Relaxed surfaces of Ba3MgTa2O9 (P63/mmc)

Miller indices refer to the conventional cell with roughly a = 5.8 Å, c = 14.6 Å. A slab's termination, or an adsorbate's site, needn't be the most stable one. Unless it was free, the lattice is the bulk crystal's, which may come from another functional.

A (11-20) slab (24 Ba, 8 Mg, 72 O and 16 Ta atoms), relaxed in r2SCAN:
120
Lattice="10.1713 0 0 0 14.3436 0 0 0 27.4928" pbc="T T F"
O 6.077 1.034 8.081
O 6.077 6.137 8.081
O 4.094 8.206 8.081
O 4.094 13.309 8.081
O 7.793 3.586 8.167
O 2.379 10.758 8.167
Ta 6.976 2.117 9.23
Ta 6.976 5.054 9.23
Ta 3.195 9.289 9.23
Ta 3.195 12.226 9.23
Ba 3.729 1.295 9.35
Ba 3.729 5.876 9.35
Ba 6.442 8.467 9.35
Ba 6.442 13.048 9.35
O 8.684 1.201 9.352
O 5.474 3.586 9.392
O 8.684 5.971 9.352
O 1.488 8.373 9.352
O 4.698 10.758 9.392
O 1.488 13.142 9.352
Ba 10.087 3.586 9.516
Ba 0.084 10.758 9.516
Mg 0 0 9.702
Mg 0 7.172 9.702
O 1.02 1.262 10.736
O 1.02 5.91 10.736
O 9.151 8.433 10.736
O 9.151 13.082 10.736
O 6.117 1.203 10.801
O 7.762 3.586 10.78
O 6.117 5.969 10.801
O 4.055 8.375 10.801
O 2.41 10.758 10.78
O 4.055 13.14 10.801
O 2.55 3.586 10.873
O 7.621 10.758 10.873
Ta 1.811 2.136 12.235
O 0.293 3.586 12.238
Ba 5.253 3.586 12.172
Ta 1.811 5.036 12.235
Ta 8.36 9.308 12.235
Ba 4.918 10.758 12.172
O 9.879 10.758 12.238
Ta 8.36 12.208 12.235
Mg 5.086 0 12.304
O 3.496 1.27 12.251
Ba 8.475 1.471 12.308
Ba 8.475 5.701 12.308
O 3.496 5.902 12.251
Mg 5.086 7.172 12.304
O 6.676 8.442 12.251
Ba 1.696 8.642 12.308
Ba 1.696 12.873 12.308
O 6.676 13.073 12.251
O 2.545 3.586 13.537
O 7.626 10.758 13.537
O 0.963 1.16 13.631
O 0.963 6.012 13.631
O 9.208 8.332 13.631
O 9.208 13.183 13.631
O 6.049 1.16 13.862
O 6.049 6.012 13.862
O 4.123 8.332 13.862
O 4.123 13.183 13.862
O 7.631 3.586 13.956
O 2.541 10.758 13.956
Mg 0 0 15.188
O 8.581 1.27 15.242
Ba 3.39 1.471 15.184
Ba 3.39 5.701 15.184
O 8.581 5.902 15.242
Mg 0 7.172 15.188
O 1.59 8.442 15.242
Ba 6.782 8.642 15.184
Ba 6.782 12.873 15.184
O 1.59 13.073 15.242
Ta 6.897 2.136 15.258
Ba 0.167 3.586 15.321
O 5.378 3.586 15.255
Ta 6.897 5.036 15.258
Ta 3.274 9.308 15.258
O 4.793 10.758 15.255
Ba 10.004 10.758 15.321
Ta 3.274 12.208 15.258
O 7.635 3.586 16.62
O 2.536 10.758 16.62
O 1.031 1.203 16.692
O 2.676 3.586 16.713
O 1.031 5.969 16.692
O 9.14 8.375 16.692
O 7.495 10.758 16.713
O 9.14 13.14 16.692
O 6.105 1.262 16.757
O 6.105 5.91 16.757
O 4.066 8.433 16.757
O 4.066 13.082 16.757
Mg 5.086 0 17.791
Mg 5.086 7.172 17.791
Ba 5.002 3.586 17.976
Ba 5.17 10.758 17.976
O 3.598 1.201 18.141
Ba 8.815 1.295 18.143
O 0.388 3.586 18.101
Ba 8.815 5.876 18.143
O 3.598 5.971 18.141
O 6.573 8.373 18.141
Ba 1.357 8.467 18.143
O 9.783 10.758 18.101
Ba 1.357 13.048 18.143
O 6.573 13.142 18.141
Ta 1.891 2.117 18.263
Ta 1.891 5.054 18.263
Ta 8.281 9.289 18.263
Ta 8.281 12.226 18.263
O 2.707 3.586 19.325
O 7.464 10.758 19.325
O 0.992 1.034 19.411
O 0.992 6.137 19.411
O 9.18 8.206 19.411
O 9.18 13.309 19.411

A (11-20) slab (24 Ba, 8 Mg, 72 O and 16 Ta atoms), relaxed in r2SCAN with the first 48 atoms held:
120
Lattice="10.1713 0 0 0 14.3436 0 0 0 27.418" pbc="T T F"
Mg 5.086 0 12.33
O 3.36 1.205 12.33
Ba 8.476 1.413 12.33
Ta 1.695 2.126 12.33
O 0.176 3.586 12.33
Ba 5.086 3.586 12.33
Ta 1.695 5.046 12.33
Ba 8.476 5.759 12.33
O 3.36 5.967 12.33
Mg 5.086 7.172 12.33
O 6.811 8.377 12.33
Ba 1.695 8.585 12.33
Ta 8.476 9.298 12.33
Ba 5.086 10.758 12.33
O 9.995 10.758 12.33
Ta 8.476 12.218 12.33
Ba 1.695 12.931 12.33
O 6.811 13.138 12.33
O 2.455 3.586 13.646
O 7.717 10.758 13.646
O 0.863 1.205 13.772
O 5.948 1.205 13.824
O 0.863 5.967 13.772
O 5.948 5.967 13.824
O 4.223 8.377 13.824
O 9.309 8.377 13.772
O 4.223 13.138 13.824
O 9.309 13.138 13.772
O 7.54 3.586 13.951
O 2.631 10.758 13.951
Mg 0 0 15.266
O 8.446 1.205 15.266
Ba 3.39 1.413 15.266
Ta 6.781 2.126 15.266
Ba 0 3.586 15.266
O 5.262 3.586 15.266
Ta 6.781 5.046 15.266
Ba 3.39 5.759 15.266
O 8.446 5.967 15.266
Mg 0 7.172 15.266
O 1.725 8.377 15.266
Ba 6.781 8.585 15.266
Ta 3.39 9.298 15.266
Ba 0 10.758 15.266
O 4.909 10.758 15.266
Ta 3.39 12.218 15.266
Ba 6.781 12.931 15.266
O 1.725 13.138 15.266
O 5.911 1.083 8.225
O 5.911 6.089 8.225
O 4.26 8.254 8.225
O 4.26 13.261 8.225
O 0.997 1.435 8.369
O 7.603 3.586 8.398
O 0.997 5.737 8.369
O 9.175 8.606 8.369
O 2.568 10.758 8.398
O 9.175 12.909 8.369
Ba 3.401 1.293 9.092
Ba 3.401 5.879 9.092
Ba 6.771 8.465 9.092
Ba 6.771 13.051 9.092
Ba 10.083 3.586 9.229
Ba 0.089 10.758 9.229
Mg 0 0 9.408
Mg 0 7.172 9.408
Ta 6.777 2.114 9.457
Ta 6.777 5.058 9.457
Ta 3.394 9.286 9.457
Ta 3.394 12.23 9.457
O 5.275 3.586 9.603
O 4.896 10.758 9.603
O 8.416 1.165 9.663
O 8.416 6.007 9.663
O 1.756 8.337 9.663
O 1.756 13.179 9.663
O 0.807 1.147 11.043
O 7.56 3.586 10.979
O 0.807 6.024 11.043
O 9.364 8.319 11.043
O 2.612 10.758 10.979
O 9.364 13.196 11.043
O 5.978 1.298 11.055
O 2.425 3.586 11.071
O 5.978 5.874 11.055
O 4.193 8.47 11.055
O 7.746 10.758 11.071
O 4.193 13.046 11.055
O 7.563 3.586 16.726
O 2.609 10.758 16.726
O 5.931 1.324 16.851
O 5.931 5.847 16.851
O 4.24 8.496 16.851
O 4.24 13.019 16.851
O 0.951 1.107 17.032
O 2.468 3.586 16.952
O 0.951 6.065 17.032
O 9.22 8.278 17.032
O 7.704 10.758 16.952
O 9.22 13.237 17.032
Mg 5.086 0 17.977
Ba 5.074 3.586 18.027
Mg 5.086 7.172 17.977
Ba 5.097 10.758 18.027
Ba 8.683 1.466 18.054
Ba 8.683 5.705 18.054
Ba 1.488 8.638 18.054
Ba 1.488 12.877 18.054
Ta 1.924 2.159 18.317
Ta 1.924 5.012 18.317
Ta 8.247 9.331 18.317
Ta 8.247 12.184 18.317
O 0.287 3.586 18.398
O 9.884 10.758 18.398
O 3.399 0.956 18.505
O 3.399 6.216 18.505
O 6.772 8.127 18.505
O 6.772 13.388 18.505
O 2.828 3.586 19.44
O 7.343 10.758 19.44

A (10-12) slab (18 Ba, 6 Mg, 54 O and 12 Ta atoms), relaxed in r2SCAN:
90
Lattice="5.8724 0 0 0 17.5839 0 0 0 29.5924" pbc="T T F"
O 1.416 6.193 8.109
O 4.457 6.193 8.109
Ba 0 8.356 8.55
O 2.936 14.648 8.584
O 2.936 8.509 8.769
Ba 0 14.877 8.895
Ta 2.936 6.462 9.094
O 2.936 4.749 10.118
Ba 0 5.143 10.124
Ta 2.936 14.332 10.386
O 1.413 13.195 10.569
O 4.459 13.195 10.569
O 1.604 7.321 10.669
O 4.269 7.321 10.669
Ta 2.936 9.012 10.689
O 1.444 10.204 10.659
O 4.428 10.204 10.659
O 1.562 16.036 10.674
O 4.31 16.036 10.674
Mg 0 11.64 10.811
Mg 2.936 2.992 11.013
O 2.936 0.978 11.138
Ba 0 0.771 11.413
Ta 2.936 16.823 11.977
O 1.367 3.218 12.087
O 4.505 3.218 12.087
Ba 0 8.596 12.502
O 2.936 14.783 12.498
Ba 2.936 5.977 12.699
O 2.936 8.828 12.656
Ba 0 14.617 12.684
O 0 11.721 12.794
Ba 2.936 11.781 12.797
O 0 5.659 12.885
O 1.523 17.17 13.281
O 4.349 17.17 13.281
Ta 0 3.628 13.373
O 0 1.918 14.23
Ba 2.936 2.03 14.41
O 1.326 4.381 14.74
O 4.547 4.381 14.74
Ta 0 11.45 14.678
O 1.449 7.264 14.784
O 4.423 7.264 14.784
Mg 2.936 8.759 14.796
O 1.449 10.253 14.808
O 4.423 10.253 14.808
Mg 0 17.551 14.796
Ta 0 6.067 14.914
O 1.326 13.137 14.853
O 4.547 13.137 14.853
Ba 2.936 15.487 15.182
O 0 15.6 15.363
Ta 0 13.889 16.219
O 1.523 0.347 16.311
O 4.349 0.347 16.311
O 0 11.858 16.707
Ba 2.936 5.737 16.795
O 0 5.797 16.799
Ba 0 2.9 16.908
O 2.936 8.69 16.936
Ba 2.936 11.54 16.894
O 2.936 2.735 17.094
Ba 0 8.921 17.09
O 1.367 14.299 17.505
O 4.505 14.299 17.505
Ta 2.936 0.695 17.616
Ba 0 16.747 18.179
O 2.936 16.539 18.455
Mg 2.936 14.525 18.579
Mg 0 5.877 18.781
O 1.562 1.481 18.919
O 4.31 1.481 18.919
O 1.444 7.313 18.933
O 4.428 7.313 18.933
Ta 2.936 8.505 18.903
O 1.604 10.196 18.924
O 4.269 10.196 18.924
O 1.413 4.322 19.024
O 4.459 4.322 19.024
Ta 2.936 3.185 19.206
Ba 0 12.374 19.469
O 2.936 12.769 19.474
Ta 2.936 11.055 20.498
Ba 0 2.64 20.698
O 2.936 9.009 20.823
O 2.936 2.869 21.009
Ba 0 9.161 21.043
O 1.416 11.325 21.483
O 4.457 11.325 21.483

A (10-10) slab (18 Ba, 6 Mg, 54 O and 12 Ta atoms), relaxed in r2SCAN:
90
Lattice="5.8724 0 0 0 14.3436 0 0 0 32.7521" pbc="T T F"
O 0 1.247 7.966
O 0 5.925 7.966
Ba 2.936 1.575 8.148
Ba 2.936 5.597 8.148
O 1.375 3.586 8.897
O 4.498 3.586 8.897
Ta 0 2.087 9.601
Ta 0 5.085 9.601
O 1.52 1.227 10.421
O 4.352 1.227 10.421
O 1.52 5.945 10.421
O 4.352 5.945 10.421
O 0 3.586 11.153
Ba 2.936 3.586 11.388
O 0 10.758 11.417
Mg 2.936 0.133 11.468
Mg 2.936 7.038 11.468
Ba 2.936 10.758 11.466
O 1.518 8.377 12.092
O 4.354 8.377 12.092
O 1.518 13.138 12.092
O 4.354 13.138 12.092
Ta 0 9.27 12.805
Ta 0 12.246 12.805
Ba 0 1.454 13.034
Ba 0 5.718 13.034
O 2.936 1.225 13.107
O 2.936 5.946 13.107
O 1.322 10.758 13.643
O 4.55 10.758 13.643
O 1.624 3.586 13.999
O 4.249 3.586 13.999
O 0 8.369 14.52
O 0 13.147 14.52
Ba 2.936 8.582 14.612
Ba 2.936 12.933 14.612
Ta 2.936 2.138 14.782
Ta 2.936 5.034 14.782
O 1.485 1.218 15.582
O 4.388 1.218 15.582
O 1.485 5.954 15.582
O 4.388 5.954 15.582
Ba 0 10.758 16.196
O 2.936 3.586 16.288
Mg 0 0 16.376
Mg 0 7.172 16.376
O 2.936 10.758 16.464
Ba 0 3.586 16.556
O 1.485 8.39 17.17
O 4.388 8.39 17.17
O 1.485 13.126 17.17
O 4.388 13.126 17.17
Ta 2.936 9.31 17.97
Ta 2.936 12.206 17.97
Ba 2.936 1.41 18.14
Ba 2.936 5.762 18.14
O 0 1.197 18.232
O 0 5.975 18.232
O 1.624 10.758 18.753
O 4.249 10.758 18.753
O 1.322 3.586 19.109
O 4.55 3.586 19.109
O 2.936 8.397 19.645
O 2.936 13.118 19.645
Ba 0 8.626 19.718
Ba 0 12.889 19.718
Ta 0 2.098 19.948
Ta 0 5.074 19.948
O 1.518 1.205 20.66
O 4.354 1.205 20.66
O 1.518 5.967 20.66
O 4.354 5.967 20.66
O 0 3.586 21.335
Ba 2.936 3.586 21.286
Mg 2.936 7.305 21.284
Mg 2.936 14.21 21.284
Ba 2.936 10.758 21.364
O 0 10.758 21.599
O 1.52 8.399 22.332
O 4.352 8.399 22.332
O 1.52 13.116 22.332
O 4.352 13.116 22.332
Ta 0 9.259 23.151
Ta 0 12.256 23.151
O 1.375 10.758 23.855
O 4.498 10.758 23.855
Ba 2.936 8.747 24.604
Ba 2.936 12.768 24.604
O 0 8.418 24.786
O 0 13.097 24.786

A (10-11) slab (18 Ba, 6 Mg, 54 O and 12 Ta atoms), relaxed in r2SCAN with the first 35 atoms held:
90
Lattice="5.8724 0 0 2.9362 15.2185 0 0 0 30.9155" pbc="T T F"
O 5.872 14.078 12.693
Ba 2.936 14.284 12.734
Mg 2.936 5.06 13.061
Ba 5.872 11.054 13.388
O 2.936 11.26 13.429
Ba 5.872 3.162 14.187
O 1.621 0.801 14.343
O 4.252 0.801 14.343
O 2.936 3.348 14.284
O 1.442 5.908 14.277
O 4.43 5.908 14.277
Ba 2.936 8.44 14.259
O 5.872 8.381 14.426
Ta 5.872 14.39 14.57
O 4.43 13.244 15.047
O 7.314 13.244 15.047
Ta 5.872 6.497 15.369
Ta 2.936 1.923 15.546
Mg 2.936 11.819 15.458
O 4.43 10.395 15.868
O 7.314 10.395 15.868
Ta 5.872 9.249 16.345
O 2.936 0.04 16.49
O 1.494 2.513 16.639
O 4.378 2.513 16.639
O 5.872 5.073 16.631
O 4.557 7.619 16.573
O 7.188 7.619 16.573
Ba 2.936 5.259 16.729
Ba 2.936 15.199 16.656
O 2.936 12.379 17.487
Ba 5.872 12.585 17.528
Mg 5.872 3.361 17.854
Ba 2.936 9.355 18.181
O 5.872 9.561 18.222
O 5.872 0.518 7.81
Ba 2.936 0.848 8.145
Mg 5.872 6.671 8.824
O 5.872 4.896 9.335
O 1.504 7.636 9.299
O 4.369 7.636 9.299
O 1.365 2.407 9.512
O 4.507 2.407 9.512
Ta 5.872 0.716 9.628
Ba 2.936 4.762 9.63
O 2.936 10.106 9.637
Ba 5.872 10.144 9.684
O 4.451 14.88 10.121
O 7.294 14.88 10.121
Ta 2.936 8.259 10.442
Ta 5.872 3.456 10.687
Mg 5.872 13.558 10.842
O 4.444 12.067 11.073
O 7.301 12.067 11.073
Ta 2.936 11.007 11.507
O 5.872 1.682 11.619
O 2.936 6.745 11.648
O 1.437 4.193 11.736
O 4.435 4.193 11.736
O 4.264 9.284 11.677
O 7.481 9.284 11.677
Ba 2.936 1.643 11.998
Ba 5.872 6.957 12.14
O 5.872 1.663 18.992
O 1.504 4.315 19.006
O 4.368 4.315 19.006
O 4.272 14.278 19.05
O 7.473 14.278 19.05
Ba 5.872 6.721 19.119
Ba 2.936 1.623 19.153
O 2.936 6.868 19.193
Ta 2.936 12.622 19.426
O 4.441 11.523 19.768
O 7.304 11.523 19.768
Mg 5.872 10.123 20.114
Ta 2.936 4.932 20.203
Ta 5.872 0.192 20.302
O 4.463 8.775 20.769
O 7.281 8.775 20.769
Ta 2.936 7.709 21.218
O 2.936 13.565 21.187
O 1.439 0.849 21.273
O 4.433 0.849 21.273
Ba 5.872 3.344 21.343
O 2.936 3.473 21.305
O 1.572 6.03 21.3
O 4.3 6.03 21.3
Ba 5.872 13.819 21.257
Ba 5.872 7.534 22.772
O 2.936 7.853 23.046
